Relaxed point defects in Ru7B3 (P63mc)

Each is one defect in a periodic cell, named by the atoms that it adds and removes. Nearby atoms may have rearranged, and its site needn't be the most stable one. Unless it was free, the lattice is the bulk crystal's, which may come from another functional.

One interstitial C atom (B24CRu56), relaxed in LDA with the lattice free:
81
Lattice="-3.6967 6.3999 4.6768 -11.0944 -6.4054 0.0042 29.5797 0.0095 -0.0084" pbc="T T T"
Ru -3.717 -2.172 0.031
Ru 3.725 -2.16 0.003
Ru 18.499 -2.129 -0.002
Ru 3.724 -4.811 0.747
Ru 16.204 -0.804 0.742
Ru -3.698 -4.873 0.813
Ru 11.093 -4.855 0.804
Ru 18.498 -4.853 0.817
Ru -1.357 -0.809 0.833
Ru 1.365 -0.799 0.822
Ru 6.064 -0.797 0.805
Ru 8.755 -0.806 0.804
Ru 13.391 -0.829 0.764
Ru 20.849 -0.785 0.8
Ru 23.533 -0.796 0.805
B -7.39 -2.453 1.229
B 0.005 -2.463 1.188
B 7.404 -2.451 1.224
B 14.804 -2.492 1.156
B 2.125 1.201 1.195
B 5.297 1.193 1.225
B 9.505 1.192 1.221
B 12.657 1.227 1.156
B 16.956 1.229 1.173
B 20.087 1.203 1.22
B 24.293 1.201 1.216
B 27.472 1.207 1.179
C 14.8 -0.015 2.004
Ru -5.069 -2.953 2.327
Ru -2.317 -2.971 2.309
Ru 2.338 -2.953 2.294
Ru 12.441 -2.955 2.311
Ru -9.696 -2.941 2.302
Ru 5.077 -2.928 2.317
Ru 9.725 -2.945 2.316
Ru 17.119 -2.934 2.29
Ru -3.709 -0.56 2.309
Ru 3.722 -0.56 2.298
Ru 11.075 -0.588 2.311
Ru 18.511 -0.574 2.313
Ru -3.698 2.13 2.339
Ru 3.714 2.118 2.348
Ru 11.112 2.099 2.335
Ru 18.488 2.114 2.345
Ru -7.385 -1.583 3.149
Ru 0.002 -1.603 3.116
Ru 7.403 -1.576 3.142
Ru 14.78 -1.648 3.141
Ru -6.049 0.752 3.14
Ru -1.364 0.765 3.116
Ru 1.378 0.77 3.123
Ru 6.053 0.763 3.145
Ru 8.743 0.752 3.136
Ru 13.376 0.784 3.141
Ru 16.204 0.795 3.149
Ru 20.844 0.764 3.138
B -2.105 -1.241 3.478
B 2.114 -1.241 3.47
B 0.004 2.412 3.47
B -12.649 -1.26 3.592
B 12.645 -1.259 3.595
B -9.483 -1.238 3.565
B -5.284 -1.232 3.555
B 5.303 -1.227 3.561
B 9.497 -1.236 3.568
B 7.408 2.406 3.55
B 14.796 2.447 3.584
B 22.186 2.407 3.564
Ru 3.721 0.519 4.643
Ru 11.078 0.518 4.649
Ru -2.295 2.915 4.634
Ru 2.333 2.924 4.643
Ru 9.704 2.904 4.649
Ru 12.494 2.922 4.629
Ru 17.136 2.924 4.646
Ru -11.066 0.528 4.655
Ru -3.705 0.508 4.654
Ru -5.084 2.891 4.654
Ru 5.073 2.903 4.657
Ru 19.859 2.906 4.653
Ru 7.397 4.245 4.672
